Relaxed structures: amorphous SiO2/HfO2 with an oxide layer of 50% B and 50% Te

Each slab has the added oxide between SiO2 below and HfO2 above. Learned potentials melted, quenched and relaxed it. DFT then relaxed only its middle, for up to 12 steps.

A slab (B4Hf24O110Si24Te4), relaxed in r2SCAN:
166
Lattice="10.5 0 0 0 10.5 0 0 0 29" pbc="T T F"
O 10.183 8.895 5.011
O 0.717 1.18 5.234
O 9.416 6.224 5.282
O 10.373 3.712 5.36
O 7.665 4.291 5.632
O 4.187 0.811 5.729
Si 0.645 10.102 5.706
O 5.076 3.48 5.774
Si 9.2 7.764 5.777
O 7.568 8.087 5.831
O 2.51 2.918 5.911
Si 9.216 4.729 5.936
O 2.205 9.547 5.862
Si 0.905 2.618 6.037
O 4.89 8.663 6.184
Si 3.995 2.358 6.303
O 5.842 6.102 6.341
Si 6.223 4.49 6.38
Si 3.746 9.859 6.402
Si 6.169 7.696 6.64
O 10.27 10.38 7.039
O 9.73 7.758 7.312
O 9.373 4.705 7.566
O 0.59 2.769 7.657
O 4.166 2.169 7.923
O 6.368 3.982 7.907
O 3.679 10.112 8.023
Si 9.988 9.17 8.053
O 6.127 0.39 8.204
O 6.428 7.874 8.263
Si 10.389 3.931 8.579
Si 4.596 0.791 8.685
O 0.977 9.071 8.673
O 8.571 9.499 8.73
O 4.379 5.26 8.991
Si 5.673 4.345 9.293
Si 7.307 10.386 9.32
O 2.681 7.335 9.395
O 1.075 4.505 9.543
O 9.228 3.362 9.622
Si 6.431 7.876 9.911
Si 1.323 8.052 9.878
O 6.92 5.087 10.041
Si 3.791 6.365 10.04
O 10.491 7.098 9.983
O 4.257 0.84 10.232
O 6.409 9.444 10.261
O 8 0.939 10.398
O 5.358 3.152 10.35
O 5.098 7.175 10.509
O 7.867 7.387 10.486
O 2.777 2.898 10.849
Si 1.935 4.279 10.936
Te 8.104 3.94 11.043
Si 4.225 2.218 11.074
Si 9.277 6.924 11.054
O 2.987 5.51 11.159
O 1.46 8.752 11.337
O 9.232 5.354 11.456
Si 8.755 0.868 11.864
O 9.938 10.28 11.954
O 9.502 2.342 12.061
O 1.02 4.244 12.253
O 9.739 7.738 12.373
Si 0.289 8.988 12.453
O 4.599 1.829 12.568
O 6.108 8.497 12.759
O 7.695 0.745 13.063
B 3.973 0.894 13.419
O 4.396 10.097 13.427
Te 0.272 2.965 13.551
O 7.205 6.01 13.56
B 5.272 9.082 13.637
O 0.889 9.095 13.918
O 2.944 1.353 14.15
O 9.795 4.278 14.325
Te 7.38 7.769 14.277
O 7.253 3.026 14.413
Si 7.673 1.502 14.532
O 5.522 8.512 14.924
O 9.268 1.46 14.989
Hf 7.379 4.86 15.351
O 2.947 8.088 15.41
Si 1.423 8.605 15.392
O 6.77 0.565 15.467
O 0.794 2.137 15.844
O 0.59 7.235 15.835
O 7.54 6.853 15.918
O 5.591 4.698 16.011
Te 1.598 5.601 16.041
Hf 2.739 1.693 16.141
B 10.005 1.782 16.159
O 4.233 0.221 16.305
O 1.164 9.805 16.432
O 3.23 3.542 16.525
Si 5.805 0.373 16.774
Hf 4.419 8.411 16.819
O 0.344 4.757 17.055
O 8.143 4.591 17.266
O 9.48 1.792 17.374
O 6.001 9.439 17.475
Hf 4.511 4.762 17.638
O 2.682 6.029 17.582
O 5.971 1.639 17.722
O 5.238 6.809 17.745
O 2.302 1.189 18.057
O 3.003 8.677 18.32
B 7.562 4.068 18.37
O 9.621 6.943 18.428
Hf 1.267 9.96 18.479
O 6.238 4.078 18.69
O 9.724 10.049 18.724
Hf 9.939 5.009 18.819
O 3.946 3.48 19.209
O 8.464 3.543 19.281
Hf 9.464 1.635 19.389
O 0.542 3.251 19.389
Hf 5.748 2.143 19.614
Hf 2.399 7.107 19.567
Hf 6.227 7.164 19.6
Hf 2.343 2.387 19.671
Hf 9.317 8.313 19.724
O 7.38 8.688 19.767
O 0.964 8.519 19.867
O 7.609 1.136 20.047
O 0.911 5.822 20.027
O 0.851 0.822 20.093
O 4.182 1.033 20.099
O 7.7 6.008 20.065
O 4.227 6.33 20.061
O 2.472 2.068 21.704
O 5.972 2.065 21.705
O 9.478 2.07 21.706
O 2.471 7.317 21.703
O 5.975 7.314 21.701
O 9.483 7.319 21.704
O 2.469 4.79 21.901
O 5.971 4.787 21.898
O 9.472 4.79 21.898
O 2.473 10.04 21.904
O 5.972 10.037 21.898
O 9.474 10.04 21.903
Hf 0.723 0.655 22.191
Hf 4.222 0.653 22.189
Hf 7.722 0.652 22.19
Hf 0.721 5.907 22.187
Hf 4.22 5.902 22.183
Hf 7.721 5.902 22.185
Hf 2.468 3.317 23.29
Hf 5.969 3.316 23.29
Hf 9.472 3.319 23.29
Hf 2.473 8.566 23.29
Hf 5.972 8.564 23.288
Hf 9.475 8.568 23.292
O 0.722 2.025 23.663
O 4.22 2.02 23.663
O 7.718 2.021 23.661
O 0.718 4.467 23.716
O 4.22 4.462 23.711
O 7.72 4.463 23.712
O 0.722 7.273 23.663
O 4.223 7.269 23.657
O 7.723 7.271 23.657
O 0.724 9.716 23.72
O 4.224 9.71 23.715
O 7.721 9.712 23.715

A slab (B4Hf24O110Si24Te4), relaxed in r2SCAN:
166
Lattice="10.5 0 0 0 10.5 0 0 0 29" pbc="T T F"
O 1.71 0.561 5.02
O 2.025 3.406 5.147
O 2.77 6.049 5.41
O 9.518 6.581 5.4
O 8.828 3.955 5.459
O 4.935 7.755 5.523
O 2.35 8.626 5.528
O 10.242 9.147 5.494
Si 1.447 2 5.741
O 10.325 1.927 5.864
Si 1.227 9.735 5.863
O 7.623 1.511 5.968
Si 3.375 7.465 5.978
Si 2.111 4.739 6.124
O 7.717 8.217 6.074
Si 8.882 2.516 6.236
Si 9.522 5.212 6.242
Si 9.323 7.994 6.182
Si 6.15 8.318 6.494
O 0.576 4.932 6.622
O 5.924 9.937 6.587
Si 6.875 0.625 7.135
O 2.175 1.933 7.198
O 3.033 4.495 7.419
O 1.116 10.161 7.453
O 8.635 5.38 7.61
O 3.365 7.484 7.604
O 9.944 7.774 7.688
O 8.842 2.826 7.833
O 5.944 7.46 7.874
O 8.086 10.448 7.98
O 5.98 1.523 8.127
Si 1.67 0.915 8.351
Si 8.258 4.146 8.585
Si 4.543 7.228 8.693
O 6.67 3.954 8.808
Si 3.355 4.429 8.971
O 2.906 0.36 9.241
Si 5.771 2.69 9.202
O 0.751 1.829 9.298
O 4.227 3.112 9.263
O 4.244 5.735 9.292
Si 10.168 8.142 9.29
Si 8.469 0.089 9.595
O 9.827 9.701 9.627
O 1.221 7.976 9.846
O 2.002 4.211 9.87
O 4.571 8.091 10.03
O 8.88 4.137 10.058
O 8.738 1.497 10.349
O 7.234 9.813 10.348
Si 1.29 2.856 10.438
O 9.27 7.302 10.394
O 6.155 2.169 10.67
Si 2.943 0.513 10.848
O 2.467 2.024 11.243
Si 8.991 2.937 11.211
O 4.413 0.372 11.448
Si 1.616 8.421 11.385
O 0.136 3.083 11.492
O 1.868 10.017 11.486
Si 4.543 7.614 11.587
Si 5.609 1.371 11.943
Si 6.997 9.463 11.924
Si 9.35 7.575 12.032
O 2.979 7.784 11.991
O 4.799 6.057 12.065
O 5.715 8.519 12.213
O 0.384 8.039 12.34
O 8.354 8.793 12.454
O 8.272 3.161 12.575
O 6.681 0.397 12.654
O 4.987 2.444 12.993
O 9.007 6.346 12.994
Te 3.368 3.417 13.192
B 5.003 5.782 13.402
O 4.327 4.782 14.073
Te 9.911 4.958 14.092
O 5.828 6.547 14.115
O 2.878 2.399 14.618
O 0.269 3.087 15.014
O 0.792 6.001 15.067
O 8.722 5.196 15.512
B 6.008 6.626 15.473
O 6.867 7.645 15.798
Te 6.529 1.537 16.099
Te 10.214 1.694 16.051
O 5.257 2.901 16.126
O 8.023 2.781 16.301
O 5.383 5.883 16.417
O 4.767 0.408 16.462
Hf 3.42 1.922 16.538
O 1.461 1.057 16.657
Hf 1.256 6.613 16.913
B 7.028 7.709 17.14
O 0.911 8.456 17.211
Hf 8.45 4.472 17.404
O 10.129 2.773 17.616
O 3.255 3.536 17.785
O 10.283 5.625 17.856
O 3.002 6.312 17.928
O 7.587 6.693 17.882
O 6.513 8.754 17.869
O 6.603 1.266 18.042
Hf 4.744 5.004 18.113
O 3.45 9.023 18.07
O 6.662 4.111 18.262
Hf 1.619 9.963 18.418
O 3.3 1.031 18.455
Hf 5.048 10.193 18.549
O 10.004 0.145 18.708
O 8.901 3.739 19.536
B 8.891 10.339 19.478
Hf 10.247 2.146 19.614
Hf 3.301 7.651 19.643
Hf 2.98 2.629 19.718
Hf 6.568 2.581 19.709
O 5.118 6.27 19.726
Hf 6.978 7.655 19.711
O 8.305 9.184 19.726
O 1.168 3.644 19.781
O 4.802 3.579 19.82
Hf 10.361 5.371 19.837
O 5.119 8.779 20.003
O 1.782 8.898 19.979
O 1.49 1.133 20.121
O 8.442 1.057 20.136
O 5.246 1.051 20.168
O 1.59 6.25 20.213
O 8.559 6.304 20.248
O 3.29 2.282 21.834
O 6.791 2.289 21.84
O 10.284 2.286 21.828
O 3.299 7.53 21.83
O 6.806 7.537 21.834
O 10.289 7.532 21.825
O 3.296 5.003 22.03
O 6.795 5.01 22.037
O 10.294 5.004 22.026
O 3.297 10.255 22.022
O 6.796 10.259 22.029
O 10.292 10.258 22.019
Hf 1.543 0.871 22.308
Hf 5.046 0.874 22.32
Hf 8.543 0.878 22.314
Hf 1.545 6.117 22.312
Hf 5.046 6.121 22.319
Hf 8.548 6.125 22.316
Hf 3.291 3.532 23.422
Hf 6.792 3.539 23.426
Hf 10.291 3.533 23.418
Hf 3.297 8.784 23.412
Hf 6.801 8.787 23.418
Hf 10.296 8.786 23.408
O 1.536 2.236 23.783
O 5.038 2.24 23.796
O 8.544 2.244 23.792
O 1.542 4.68 23.846
O 8.545 4.687 23.847
O 1.545 7.489 23.778
O 5.051 7.49 23.789
O 8.555 7.493 23.791
O 1.546 9.931 23.833
O 5.046 9.931 23.842
O 8.548 9.937 23.84
O 5.04 4.683 23.85

A slab (B4Hf24O110Si24Te4), relaxed in r2SCAN:
166
Lattice="10.5 0 0 0 10.5 0 0 0 30" pbc="T T F"
O 8.546 9.016 5.424
O 9.991 1.163 5.621
O 8.214 6.169 5.654
O 1.482 3.083 6.05
O 9.409 3.753 6.067
O 6.736 4.058 6.25
Si 7.879 7.685 6.188
Si 9.007 10.452 6.176
O 2.165 5.665 6.333
O 6.249 7.796 6.343
O 7.59 0.715 6.392
Si 10.462 2.546 6.41
Si 8.198 4.75 6.497
O 3.49 7.952 6.636
O 4.088 3.887 6.67
Si 2.477 4.132 6.818
O 5.176 10.099 6.859
Si 4.969 8.501 7.081
Si 2.273 7.023 7.231
Si 5.566 3.624 7.298
O 0.841 7.789 7.28
Si 6.334 0.602 7.411
O 9.816 9.944 7.501
O 5.664 2.043 7.611
O 8.616 7.689 7.625
O 10.492 2.224 7.993
Si 10.016 8.405 8.002
O 8.33 4.993 8.114
O 2.137 4.033 8.402
O 5.89 4.426 8.697
O 4.992 8.235 8.67
O 6.987 0.029 8.776
O 2.608 6.528 8.756
Si 7.31 4.896 9.378
Si 10.158 1.776 9.489
Si 2.373 5.144 9.518
O 10.211 8.367 9.607
O 8.55 1.757 9.676
O 0.329 0.363 9.948
O 6.865 6.322 9.997
Si 7.562 0.591 10.225
Si 5.018 8.394 10.253
O 3.622 4.688 10.402
O 0.263 2.813 10.515
O 8.147 4.254 10.629
O 1.156 5.216 10.568
Si 10.115 9.597 10.653
O 4.086 9.602 10.8
O 4.473 7.042 10.888
O 6.541 8.603 10.851
O 8.582 10.037 10.956
Si 7.212 7.193 11.331
O 6.543 1.17 11.361
Si 0.845 3.915 11.486
Si 4.128 5.65 11.582
O 8.736 6.641 11.657
Si 8.744 5.01 11.969
O 0.236 9.157 12.1
O 2.097 3.226 12.234
O 5.34 4.799 12.195
Si 3.738 9.798 12.393
O 2.662 0.537 12.496
O 10.169 4.433 12.462
O 3.059 6.022 12.73
Si 5.812 1.247 12.844
O 6.511 6.949 12.797
O 4.535 2.28 12.879
Si 2.923 2.063 13.021
O 3.256 8.414 13.018
O 5.12 10.296 13.122
O 7.749 4.684 13.201
Si 6.301 5.41 13.336
B 2.781 7.181 13.44
Te 10.206 9.791 13.852
O 6.87 1.652 14.003
O 9.484 8.091 14.43
O 2.326 2.187 14.536
O 2.071 7.028 14.554
O 1.304 9.547 14.64
O 5.718 5.274 14.797
B 7.531 1.991 15.172
B 8.428 7.803 15.3
Te 1.631 3.728 15.525
O 10.304 3.324 15.664
O 8.22 6.532 15.673
O 8.409 1.167 15.824
O 7.436 3.221 15.818
O 7.621 8.839 15.773
Hf 1.656 8.041 16.217
Hf 6.959 5.195 16.355
O 3.531 8.071 16.901
O 0.767 6.474 16.962
O 2.184 2.977 17.081
O 0.371 9.375 17.053
Hf 9.15 2.834 17.29
Te 8.111 9.87 17.329
O 5.634 6.2 17.375
O 6.312 0.099 17.592
O 10.433 1.471 17.961
Te 5.026 7.854 18.032
O 7.758 4.408 18.12
O 10.33 4.152 18.432
O 7.7 8.387 18.502
B 6.407 1.108 18.573
O 7.747 1.579 18.69
Hf 0.846 10.143 18.784
O 2.414 0.994 18.872
Hf 0.754 6.102 18.863
Hf 1.32 2.816 19.042
O 2.256 4.724 19.01
O 1.64 8.177 18.992
O 5.378 1.504 19.324
O 4.191 6.894 19.456
O 5.399 4.436 19.943
O 9.795 6.837 19.907
O 4.405 9.526 19.948
O 9.735 9.87 19.884
Hf 7.285 4.652 20.075
Hf 3.737 0.884 20.354
O 0.015 2.102 20.425
Hf 8.444 8.198 20.407
Hf 3.57 4.818 20.471
Hf 2.982 8.244 20.512
Hf 8.776 1.198 20.552
O 2.773 2.903 20.724
O 7.291 6.516 20.892
O 7.626 2.913 20.974
O 2.211 6.365 20.989
O 2.089 10.026 20.958
O 7.521 10.005 21.008
O 3.455 1.179 22.594
O 8.708 1.181 22.603
O 3.454 4.683 22.596
O 8.704 4.684 22.603
O 3.456 8.181 22.594
O 8.707 8.18 22.602
O 0.928 1.186 22.794
O 6.18 1.188 22.794
O 0.926 4.685 22.791
O 6.179 4.687 22.794
O 0.929 8.185 22.793
O 6.18 8.187 22.796
Hf 2.042 2.937 23.079
Hf 7.294 2.937 23.086
Hf 2.043 6.435 23.079
Hf 7.295 6.436 23.088
Hf 2.044 9.935 23.079
Hf 7.295 9.937 23.087
Hf 4.707 1.185 24.179
Hf 9.96 1.185 24.186
Hf 4.707 4.685 24.18
Hf 9.96 4.685 24.185
Hf 4.707 8.185 24.181
Hf 9.959 8.185 24.185
O 3.412 2.934 24.549
O 0.605 2.936 24.607
O 5.853 2.936 24.607
O 8.664 2.937 24.559
O 0.607 6.434 24.606
O 3.414 6.437 24.551
O 5.854 6.435 24.608
O 8.665 6.437 24.561
O 0.606 9.937 24.606
O 3.414 9.933 24.552
O 5.854 9.938 24.607
O 8.666 9.933 24.56

A slab (B4Hf24O110Si24Te4), relaxed in r2SCAN:
166
Lattice="10.5 0 0 0 10.5 0 0 0 30" pbc="T T F"
O 1.194 2.421 5.471
O 9.444 0.815 5.83
O 3.773 2.955 5.896
O 1.853 4.984 5.854
O 1.628 7.661 5.949
O 5.391 8.342 6.105
O 7.312 9.922 6.13
O 5.031 0.62 6.245
Si 2.246 3.444 6.189
O 3.962 6.274 6.175
O 1.341 10.381 6.25
Si 0.433 1.247 6.293
O 9.752 8.802 6.419
Si 2.404 6.354 6.544
O 6.418 5.698 6.676
Si 0.856 8.887 6.687
Si 5.823 9.786 6.718
Si 8.786 10.09 6.682
Si 4.861 2.137 6.803
O 6.269 3.005 6.815
Si 5.295 6.881 6.819
Si 6.443 4.4 7.668
O 0.125 1.775 7.796
O 2.088 3.343 7.788
O 2.34 6.485 8.173
O 1.108 8.76 8.285
O 5.719 9.681 8.347
O 8.699 10.322 8.298
O 4.353 1.982 8.354
O 5.27 7.155 8.42
O 5.158 4.375 8.664
O 7.704 4.504 8.699
Si 0.986 2.712 8.776
Si 1.553 7.498 9.186
Si 5.941 8.342 9.276
Si 4.24 3.243 9.385
O 0.121 3.906 9.423
O 7.553 8.195 9.404
O 0.317 6.607 9.699
Si 8.407 9.559 9.703
O 1.747 1.787 9.875
O 3.035 4.204 9.982
Si 7.655 4.616 10.327
Si 0.056 5.195 10.424
O 2.358 8.139 10.447
O 9.708 9.105 10.565
O 4.363 2.261 10.714
O 5.238 8.377 10.706
O 7.488 10.482 10.693
O 9.017 5.271 10.903
O 6.336 5.423 10.869
O 7.532 3.143 11.008
Si 2.853 1.688 11.083
O 2.935 0.151 11.473
Si 2.644 4.321 11.568
O 1.192 5.062 11.607
Si 2.458 9.124 11.748
O 2.391 2.814 12.189
Si 9.906 8.977 12.186
O 3.907 5.068 12.25
Si 5.521 5.349 12.292
Si 5.219 8.304 12.325
Si 7.385 10.495 12.328
O 1.003 9.245 12.454
Si 7.313 2.975 12.611
O 3.649 8.559 12.717
O 6.264 9.429 12.841
O 8.907 10.141 12.824
O 6.907 1.441 12.88
O 5.645 6.846 12.902
O 9.503 7.635 12.976
O 6.231 4.108 13.094
O 8.768 3.244 13.312
Te 9.568 3.631 14.991
O 7.77 7.917 15.148
Te 9.644 8.116 15.08
O 9.716 1.911 15.627
O 8.012 4.216 15.8
O 6.059 0.123 15.907
O 5.563 2.482 16.053
O 9.078 9.791 16.083
B 5.337 1.175 16.331
O 9.782 6.687 16.417
O 1.912 0.429 16.519
O 2.3 7.714 16.486
Hf 7.138 9.12 16.662
Te 3.283 9.408 16.74
O 4.235 0.89 17.154
Te 2.538 2.123 17.231
Hf 6.778 3.486 17.244
O 5.208 8.157 17.232
Hf 9.616 0.791 17.465
B 1.962 6.939 17.571
O 2.538 5.755 17.911
O 0.726 2.237 18.018
O 8.4 2.543 17.988
O 6.133 5.078 18.107
O 7.758 7.838 18.167
O 0.315 9.902 18.152
O 7.871 10.386 18.197
Hf 9.521 6.843 18.41
O 1.024 7.459 18.445
B 5.187 8.029 18.585
O 3.024 9.337 18.666
O 6.02 2.268 18.879
O 2.974 2.219 19.092
O 5.669 9.149 19.303
O 0.226 5.344 19.381
O 8.443 5.377 19.42
O 4.63 7.092 19.418
O 9.668 1.008 19.782
B 9.594 4.696 19.805
Hf 0.871 9.123 19.795
Hf 7.958 2.115 19.921
Hf 2.458 5.61 19.908
Hf 7.719 9.125 19.897
Hf 6.149 5.611 19.996
O 9.572 8.247 19.973
Hf 0.846 2.146 20.126
O 4.25 4.563 20.165
Hf 4.737 2.522 20.321
O 9.578 3.458 20.347
Hf 4.053 9.263 20.556
O 1.654 0.32 20.691
O 4.302 0.591 20.742
O 6.768 3.74 20.735
O 1.802 3.871 20.736
O 6.998 7.374 20.732
O 2.252 7.593 20.7
O 7.204 0.42 20.759
O 0.394 2.172 22.335
O 5.644 2.171 22.337
O 0.393 5.674 22.334
O 5.643 5.674 22.336
O 0.393 9.175 22.334
O 5.643 9.172 22.334
O 2.922 2.165 22.531
O 8.171 2.167 22.532
O 2.921 5.664 22.531
O 8.172 5.664 22.533
O 2.921 9.165 22.531
O 8.171 9.165 22.53
Hf 1.808 0.415 22.82
Hf 7.058 0.415 22.819
Hf 1.809 3.915 22.819
Hf 7.059 3.917 22.82
Hf 1.809 7.415 22.817
Hf 7.059 7.415 22.819
Hf 4.394 2.164 23.921
Hf 9.645 2.166 23.921
Hf 4.394 5.665 23.92
Hf 9.645 5.665 23.919
Hf 4.395 9.164 23.919
Hf 9.645 9.165 23.92
O 0.44 0.42 24.293
O 3.249 0.414 24.345
O 5.69 0.417 24.291
O 8.499 0.415 24.344
O 0.44 3.921 24.29
O 3.248 3.914 24.346
O 5.689 3.919 24.292
O 8.499 3.915 24.348
O 0.44 7.42 24.29
O 3.249 7.414 24.343
O 5.69 7.42 24.292
O 8.5 7.415 24.345

A slab (B4Hf24O110Si24Te4), relaxed in r2SCAN:
166
Lattice="10.5 0 0 0 10.5 0 0 0 29" pbc="T T F"
O 4.05 3.231 5.098
O 6.595 4.036 5.17
O 1.349 4.02 5.35
O 7.47 6.649 5.361
O 6.12 1.372 5.507
O 5.039 7.69 5.516
O 3.249 5.728 5.581
Si 5.555 2.891 5.682
O 6.96 9.418 5.718
Si 2.902 4.169 5.83
O 9.084 4.483 5.769
Si 7.578 5.099 5.935
Si 6.583 7.89 5.997
O 8.576 0.774 6.189
Si 0.034 3.964 6.335
Si 3.808 7.034 6.345
Si 7.029 0.372 6.443
O 2.605 8.134 6.454
O 0.008 2.388 6.722
O 0.534 10.145 6.687
Si 9.966 0.881 6.999
O 5.448 2.96 7.289
Si 1.488 8.949 7.34
O 2.979 3.756 7.422
O 0.316 5.029 7.526
O 6.995 5.216 7.47
O 6.71 7.757 7.621
O 4.504 6.445 7.719
O 0.514 7.755 7.896
O 6.599 0.377 8.068
Si 4.164 3.02 8.246
Si 6.077 6.374 8.188
O 2.411 9.719 8.426
O 9.461 0.794 8.529
Si 0.559 6.25 8.537
O 3.743 1.508 8.654
O 2.014 6.032 9.213
Si 2.549 0.614 9.266
O 1.236 1.58 9.329
O 9.873 6.29 9.593
Si 6.434 0.17 9.667
O 4.676 3.701 9.668
O 6.096 6.114 9.784
Si 10.241 1.213 9.877
O 5.823 1.517 10.216
O 5.408 9.511 10.209
O 9.609 2.515 10.647
O 7.767 10.478 10.625
Si 2.369 6.554 10.702
O 2.275 8.162 10.7
O 10.415 10.344 10.724
O 2.793 0.227 10.816
Si 5.629 2.965 10.814
O 7.163 3.549 10.945
O 3.804 6.052 11.172
Si 10.079 6.335 11.184
Si 5.426 6.181 11.279
Si 8.679 3.559 11.518
O 9.114 5.139 11.626
O 1.126 5.99 11.62
O 9.753 7.831 11.695
Si 2.525 9.413 11.717
O 5.929 7.585 11.837
Si 5.353 9.06 11.801
Si 10.235 9.356 12.001
O 4.82 2.769 12.21
Si 7.688 0.086 12.275
O 5.823 5.195 12.495
O 3.895 9.118 12.491
O 1.212 9.417 12.679
O 6.338 9.885 12.748
O 7.532 1.569 12.826
Te 3.029 2.938 12.94
O 9.059 9.993 12.895
O 8.969 3.293 13.122
O 2.801 1.304 13.667
B 8.236 2.305 13.761
Te 7.073 5.613 14.067
O 3.391 4.021 14.43
Te 0.16 5.398 14.714
O 0.471 7.285 14.675
O 6.274 7.072 14.838
O 8.153 2.18 15.076
O 8.825 8.164 15.151
O 6.321 4.387 15.272
B 10.136 8.16 15.43
O 5.229 1.483 15.459
O 9.048 5.343 15.567
B 5.083 0.154 15.747
Te 1.976 0.03 15.837
O 6.137 9.826 15.901
O 3.834 10.088 15.974
O 1.244 5.117 16.233
O 1.476 1.809 16.267
Hf 6.595 2.589 16.294
Hf 7.224 8.287 16.319
Hf 3.342 4.443 16.441
O 0.232 8.944 16.368
O 4.105 6.013 17.245
O 4.826 3.489 17.346
O 7.35 1.286 17.747
O 6.841 6.823 17.67
O 8.312 8.977 17.842
O 1.968 10.316 17.796
O 2.271 3.7 18.024
O 1.68 7.164 18.089
Hf 0.685 1.973 18.199
O 7.126 3.542 18.209
O 10.106 3.562 18.301
Hf 5.832 5.206 18.299
Hf 0.565 5.311 18.307
O 9.706 6.73 18.493
Hf 0.248 8.728 18.484
O 10.018 0.437 18.618
B 7.228 2.274 18.731
O 4.168 8.673 19.247
O 4.292 1.549 19.391
Hf 8.19 10.392 19.44
Hf 3.109 6.999 19.456
Hf 7.993 7.328 19.461
Hf 3.228 10.348 19.545
Hf 3.416 3.284 19.643
O 4.281 5.182 19.648
O 1.763 1.876 19.901
O 6.9 5.64 19.938
O 7.208 1.766 19.974
O 1.621 5.375 19.979
O 9.46 8.818 20.02
O 1.69 8.904 19.981
O 6.851 8.931 19.977
O 2.88 0.098 21.618
O 8.128 0.098 21.612
O 2.877 3.594 21.619
O 8.127 3.595 21.614
O 2.875 7.092 21.613
O 8.124 7.094 21.607
O 0.35 0.097 21.812
O 5.597 0.093 21.809
O 0.347 3.595 21.813
O 5.596 3.592 21.812
O 0.344 7.095 21.802
O 5.595 7.094 21.801
Hf 1.464 1.847 22.103
Hf 6.712 1.844 22.096
Hf 1.461 5.346 22.097
Hf 6.711 5.344 22.091
Hf 1.461 8.844 22.094
Hf 6.711 8.844 22.089
Hf 4.125 0.091 23.203
Hf 9.374 0.094 23.2
Hf 4.125 3.593 23.204
Hf 9.372 3.595 23.202
Hf 4.124 7.092 23.197
Hf 9.372 7.094 23.194
O 0.018 1.845 23.627
O 2.826 1.847 23.583
O 5.269 1.841 23.623
O 8.075 1.847 23.574
O 0.016 5.347 23.62
O 2.825 5.347 23.574
O 5.269 5.345 23.618
O 8.074 5.35 23.57
O 0.018 8.841 23.619
O 2.827 8.843 23.569
O 5.27 8.84 23.619
O 8.076 8.845 23.564
